Relaxed structures: Fd-3m LaNi2(111) on P63/mmc Ti3Al(0001)

4 cells of LaNi2(111) on 3 of Ti3Al(0001), with [1-10] along [1-100]; the film is strained by −3.4% and −3.4% in the plane and +3.8% along its normal. The learned potential PET-MAD placed the film on the substrate, for up to three pairs of terminations. DFT then relaxed up to 6 Å on each side of the interface, with the rest of the substrate held and the rest of the film rigid, and the same atoms of each slab alone.

The interface (15 Al, 24 La, 48 Ni and 45 Ti atoms), relaxed in r2SCAN+rVV10:
132
Lattice="0 9.9428 0 -8.6107 -4.9714 0 0 0 38.4" pbc="T T F"
Al -2.874 -1.66 7.324
Al -5.745 3.312 7.324
Al -0.004 3.312 7.324
Ti -5.744 -1.764 7.427
Ti -7.267 0.877 7.423
Ti -4.223 0.874 7.43
Ti -1.526 0.877 7.423
Ti -2.873 3.208 7.427
Ti -7.094 5.845 7.43
Ti -4.396 5.848 7.423
Ti -1.353 5.845 7.43
Ti -0.003 8.179 7.427
Ti -8.609 -3.287 9.653
Al -5.74 -3.313 9.709
Ti -7.195 -0.84 9.652
Ti -4.283 -0.839 9.654
Ti -1.455 -0.84 9.652
Ti -5.739 1.684 9.653
Al -2.869 1.658 9.709
Ti -7.153 4.133 9.654
Ti -4.325 4.131 9.652
Ti -1.413 4.133 9.654
Al 0.001 6.629 9.709
Ti -2.869 6.656 9.653
Ti -7.146 -4.126 11.994
Ti -5.74 -1.692 11.994
Al -2.87 -1.657 11.994
Ti -7.205 0.846 11.994
Ti -4.276 0.846 11.994
Ti -1.465 0.846 11.994
Al -5.74 3.314 11.994
Ti -2.87 3.28 11.994
Al 0 3.314 11.994
Ti -4.335 5.817 11.994
Ti -1.405 5.817 11.994
Ti 0 8.251 11.994
Ti -8.605 -3.29 14.347
Al -5.741 -3.315 14.282
Ti -7.199 -0.845 14.283
Ti -4.285 -0.842 14.348
Ti -5.738 1.685 14.331
Al -2.869 1.658 14.27
Ti -7.144 4.131 14.281
Ti -1.413 4.127 14.328
Al 0 6.629 14.321
Ti -2.874 6.661 14.28
Ti -1.458 9.1 14.33
Ti -4.323 4.132 14.351
Ti -5.858 -1.709 16.562
Al -8.609 -1.592 16.591
Ti -7.147 0.745 16.583
Ti -1.555 0.833 16.56
Ti -4.24 0.932 16.561
Ti -2.809 3.205 16.568
Al -5.798 3.285 16.59
Ti -8.55 3.386 16.585
Ti -7.071 5.723 16.569
Ti -1.531 5.819 16.577
Ti -4.295 5.932 16.562
Al -2.817 8.254 16.592
Ni -7.169 -0.826 18.696
Ni -7.189 4.154 18.696
Ni -2.881 6.624 18.691
Ni -2.878 1.664 18.781
La -4.269 -0.816 19.179
La -0.035 1.691 19.177
La -4.324 4.111 19.178
La -0.007 6.623 19.152
Ni -6.458 -2.084 20.837
Ni -6.471 0.427 20.833
Ni -6.464 5.398 20.841
Ni -2.144 5.387 20.826
Ni -4.325 6.617 20.839
Ni -0.018 9.094 20.827
Ni -2.155 0.409 20.887
Ni -4.324 1.653 20.886
Ni -6.454 2.894 20.865
Ni -2.158 2.913 20.888
Ni -0.016 4.128 20.864
Ni -2.165 7.889 20.862
La -0.017 6.613 22.343
La -4.342 -0.846 22.365
La -0.013 1.625 22.366
La -4.307 4.14 22.367
Ni -5.755 -3.324 23.025
Ni -5.76 1.645 23.032
Ni -1.45 4.141 23.031
Ni -1.442 9.104 23.03
La -7.199 -0.834 23.564
La -2.884 1.648 23.576
La -7.179 4.129 23.563
La -2.877 6.634 23.564
Ni -7.19 -3.321 25.175
Ni -5.038 -2.08 25.173
Ni -2.885 -0.835 25.175
Ni -5.034 0.407 25.175
Ni -0.732 0.406 25.173
Ni -7.19 1.651 25.175
Ni -5.038 2.891 25.173
Ni -0.728 2.893 25.175
Ni -2.885 4.137 25.175
Ni -5.034 5.378 25.175
Ni -0.732 5.377 25.173
Ni -0.728 7.864 25.175
La -7.187 -0.834 26.761
La -2.881 1.651 26.761
La -7.187 4.137 26.761
La -2.881 6.623 26.761
Ni -4.316 -0.836 27.299
Ni -0.011 1.649 27.299
Ni -4.316 4.135 27.299
Ni -0.011 6.621 27.299
La -5.75 -3.321 27.933
La -1.445 -0.835 27.933
La -5.75 1.651 27.933
La -1.445 4.137 27.933
Ni -7.902 -4.55 29.511
Ni -7.903 -2.087 29.507
Ni -3.597 -2.065 29.511
Ni -5.732 -0.833 29.513
Ni -7.902 0.421 29.511
Ni -3.598 0.399 29.507
Ni -1.427 1.653 29.513
Ni -7.903 2.884 29.507
Ni -3.597 2.907 29.511
Ni -5.732 4.139 29.513
Ni -3.598 5.37 29.507
Ni -1.427 6.625 29.513
La -5.739 -3.311 31.096
La -1.434 -0.826 31.096
La -5.739 1.66 31.096
La -1.434 4.146 31.096

The strained slab of Fd-3m LaNi2(111) alone (24 La and 48 Ni atoms), relaxed in r2SCAN+rVV10:
72
Lattice="0 9.9428 0 -8.6107 -4.9714 0 0 0 25.6" pbc="T T F"
La -4.318 -0.827 6.577
La -0.013 1.659 6.577
La -4.318 4.144 6.577
La -0.013 6.63 6.577
Ni -7.189 -0.836 6.817
Ni -2.883 1.65 6.817
Ni -7.189 4.136 6.817
Ni -2.883 6.621 6.817
Ni -6.455 -2.102 8.651
Ni -6.456 0.432 8.653
Ni -2.15 0.384 8.651
Ni -4.346 1.652 8.651
Ni -6.455 2.87 8.651
Ni -2.151 2.918 8.653
Ni -0.04 4.138 8.651
Ni -6.456 5.403 8.653
Ni -2.15 5.355 8.651
Ni -4.346 6.623 8.651
Ni -2.151 7.889 8.653
Ni -0.04 9.109 8.651
La -4.316 -0.834 10.059
La -0.011 1.651 10.059
La -4.316 4.137 10.059
La -0.011 6.623 10.059
Ni -5.749 -3.317 10.813
Ni -1.443 -0.831 10.813
Ni -5.749 1.655 10.813
Ni -1.443 4.14 10.813
La -7.181 -0.827 11.36
La -2.876 1.659 11.36
La -7.181 4.145 11.36
La -2.876 6.631 11.36
Ni -7.184 -3.316 12.953
Ni -5.032 -2.075 12.951
Ni -2.879 -0.83 12.953
Ni -5.028 0.412 12.953
Ni -0.727 0.41 12.951
Ni -7.184 1.656 12.953
Ni -5.032 2.896 12.951
Ni -0.723 2.897 12.953
Ni -2.879 4.141 12.953
Ni -5.028 5.383 12.953
Ni -0.727 5.382 12.951
Ni -0.723 7.869 12.953
La -7.181 -0.829 14.539
La -2.876 1.656 14.539
La -7.181 4.142 14.539
La -2.876 6.628 14.539
Ni -4.31 -0.832 15.076
Ni -0.005 1.654 15.076
Ni -4.31 4.14 15.076
Ni -0.005 6.626 15.076
La -5.745 -3.316 15.711
La -1.439 -0.83 15.711
La -5.745 1.656 15.711
La -1.439 4.141 15.711
Ni -7.896 -4.546 17.288
Ni -7.897 -2.082 17.285
Ni -3.591 -2.06 17.288
Ni -5.727 -0.828 17.29
Ni -7.896 0.426 17.288
Ni -3.592 0.404 17.285
Ni -1.421 1.658 17.29
Ni -7.897 2.889 17.285
Ni -3.591 2.912 17.288
Ni -5.727 4.144 17.29
Ni -3.592 5.375 17.285
Ni -1.421 6.629 17.29
La -5.734 -3.306 18.873
La -1.428 -0.821 18.873
La -5.734 1.665 18.873
La -1.428 4.151 18.873

The interface (15 Al, 24 La, 48 Ni and 45 Ti atoms), relaxed in r2SCAN+rVV10:
132
Lattice="0 9.9428 0 -8.6107 -4.9714 0 0 0 38.4" pbc="T T F"
Al -2.874 -1.66 7.059
Al -5.745 3.312 7.059
Al -0.004 3.312 7.059
Ti -5.744 -1.764 7.162
Ti -7.267 0.877 7.158
Ti -4.223 0.874 7.165
Ti -1.526 0.877 7.158
Ti -2.873 3.208 7.162
Ti -7.094 5.845 7.165
Ti -4.396 5.848 7.158
Ti -1.353 5.845 7.165
Ti -0.003 8.179 7.162
Ti -8.609 -3.287 9.388
Al -5.74 -3.313 9.444
Ti -7.195 -0.84 9.387
Ti -4.283 -0.839 9.389
Ti -1.455 -0.84 9.387
Ti -5.739 1.684 9.388
Al -2.869 1.658 9.444
Ti -7.153 4.133 9.389
Ti -4.325 4.131 9.387
Ti -1.413 4.133 9.389
Al 0.001 6.629 9.444
Ti -2.869 6.656 9.388
Ti -7.146 -4.126 11.729
Ti -5.74 -1.692 11.729
Al -2.87 -1.657 11.729
Ti -7.205 0.846 11.729
Ti -4.276 0.846 11.729
Ti -1.465 0.846 11.729
Al -5.74 3.314 11.729
Ti -2.87 3.28 11.729
Al 0 3.314 11.729
Ti -4.335 5.817 11.729
Ti -1.405 5.817 11.729
Ti 0 8.251 11.729
Al -8.575 1.677 14.017
Al -2.899 1.673 14.019
Ti -7.196 4.154 14.045
Ti -4.277 4.155 14.048
Al -5.737 6.59 14.016
Ti -8.53 -3.263 14.062
Ti -7.264 -0.792 14.058
Ti -4.214 -0.787 14.06
Ti -5.733 1.625 14.05
Ti -1.427 4.047 14.059
Ti -2.944 6.686 14.062
Ti -1.437 9.019 14.065
Ti -5.743 -1.643 16.083
Ti -1.422 0.822 16.09
Ti -1.443 5.798 16.084
Al -5.739 3.314 16.166
Ti -7.235 0.88 16.364
Ti -4.246 0.891 16.385
Ti -8.588 3.234 16.382
Ti -2.893 3.235 16.367
Ti -7.095 5.828 16.368
Ti -4.379 5.828 16.374
Al -2.867 -1.655 16.508
Al -0.001 3.314 16.503
La -5.788 -1.744 18.935
La -1.529 0.9 18.927
La -1.386 5.858 18.932
La -5.759 3.368 19.138
Ni -7.856 -2.909 20.834
Ni -3.555 -0.42 20.848
Ni -1.401 3.309 20.847
Ni -7.871 4.564 20.842
Ni -3.549 7.037 20.835
Ni -1.398 8.28 20.83
Ni -7.849 -0.417 20.85
Ni -5.706 0.815 20.851
Ni -7.86 2.059 20.866
Ni -3.552 2.071 20.865
Ni -3.542 4.556 20.86
Ni -5.705 5.806 20.861
La -1.376 0.817 22.236
La -1.381 5.77 22.242
La -5.701 -1.655 22.251
La -5.695 3.291 22.34
Ni -7.125 0.815 23.007
Ni -2.822 3.299 23.005
Ni -7.124 5.786 23.001
Ni -2.821 8.272 22.985
La -8.564 -1.676 23.584
La -4.238 0.8 23.582
La -8.584 3.297 23.577
La -4.248 5.802 23.574
Ni -8.565 -4.165 25.15
Ni -6.412 -2.924 25.147
Ni -4.26 -1.679 25.15
Ni -6.409 -0.437 25.149
Ni -2.107 -0.438 25.147
Ni -8.565 0.807 25.15
Ni -6.412 2.047 25.147
Ni -2.103 2.048 25.149
Ni -4.26 3.292 25.15
Ni -6.409 4.534 25.149
Ni -2.107 4.533 25.147
Ni -2.103 7.02 25.149
La -8.56 -1.682 26.75
La -4.254 0.804 26.75
La -8.56 3.29 26.75
La -4.254 5.776 26.75
Ni -5.691 -1.683 27.261
Ni -1.385 0.803 27.261
Ni -5.691 3.289 27.261
Ni -1.385 5.774 27.261
La -7.124 0.803 27.981
La -2.819 3.289 27.981
La -7.124 5.775 27.981
La -2.819 8.26 27.981
Ni -7.096 -1.682 29.426
Ni -4.991 -0.465 29.431
Ni -2.79 0.804 29.426
Ni -0.686 2.02 29.431
Ni -4.991 2.074 29.43
Ni -7.096 3.289 29.426
Ni -4.991 4.506 29.431
Ni -0.686 4.559 29.43
Ni -2.79 5.775 29.426
Ni -4.991 7.045 29.43
Ni -0.686 6.992 29.431
Ni -0.686 9.531 29.43
Ni -8.553 -1.679 31.266
Ni -4.248 0.807 31.266
Ni -8.553 3.293 31.266
Ni -4.248 5.779 31.266
La -7.137 0.811 31.374
La -2.831 3.297 31.374
La -7.137 5.783 31.374
La -2.831 8.268 31.374

The strained slab of Fd-3m LaNi2(111) alone (24 La and 48 Ni atoms), relaxed in r2SCAN+rVV10:
72
Lattice="0 9.9428 0 -8.6107 -4.9714 0 0 0 25.6" pbc="T T F"
La -6.012 -1.175 6.674
La -1.706 1.342 6.669
La -6.023 3.797 6.672
La -1.714 6.295 6.674
Ni -7.895 -2.858 8.318
Ni -3.589 -0.371 8.319
Ni -7.916 -0.348 8.318
Ni -5.747 0.896 8.318
Ni -7.895 2.112 8.32
Ni -3.61 2.137 8.319
Ni -1.441 3.386 8.321
Ni -7.917 4.624 8.316
Ni -3.591 4.6 8.32
Ni -5.747 5.867 8.318
Ni -3.611 7.109 8.322
Ni -1.441 8.354 8.318
La -5.685 -1.692 9.861
La -1.38 0.791 9.856
La -5.684 3.278 9.858
La -1.378 5.768 9.861
Ni -7.115 0.794 10.515
Ni -2.81 3.279 10.514
Ni -7.115 5.765 10.513
Ni -2.81 8.251 10.513
La -8.545 -1.693 11.107
La -4.238 0.792 11.106
La -8.542 3.282 11.107
La -4.239 5.763 11.107
Ni -8.551 -4.175 12.672
Ni -6.399 -2.934 12.669
Ni -4.246 -1.689 12.672
Ni -6.395 -0.447 12.671
Ni -2.094 -0.448 12.669
Ni -8.551 0.797 12.672
Ni -6.399 2.037 12.669
Ni -2.09 2.039 12.671
Ni -4.246 3.283 12.672
Ni -6.395 4.524 12.671
Ni -2.094 4.523 12.669
Ni -2.09 7.01 12.671
La -8.546 -1.691 14.272
La -4.241 0.794 14.272
La -8.546 3.28 14.272
La -4.241 5.766 14.272
Ni -5.677 -1.693 14.784
Ni -1.371 0.793 14.784
Ni -5.677 3.279 14.784
Ni -1.371 5.764 14.784
La -7.111 0.793 15.503
La -2.805 3.279 15.503
La -7.111 5.765 15.503
La -2.805 8.25 15.503
Ni -7.082 -1.692 16.948
Ni -2.777 0.794 16.948
Ni -7.082 3.28 16.948
Ni -2.777 5.765 16.948
Ni -4.978 -0.475 16.953
Ni -0.672 2.011 16.953
Ni -4.978 2.064 16.952
Ni -4.978 4.496 16.953
Ni -0.672 4.55 16.952
Ni -4.978 7.035 16.952
Ni -0.672 6.982 16.953
Ni -0.672 9.521 16.952
Ni -8.54 -1.688 18.788
Ni -4.235 0.797 18.788
Ni -8.54 3.283 18.788
Ni -4.235 5.769 18.788
La -7.123 0.802 18.896
La -2.817 3.287 18.896
La -7.123 5.773 18.896
La -2.817 8.259 18.896
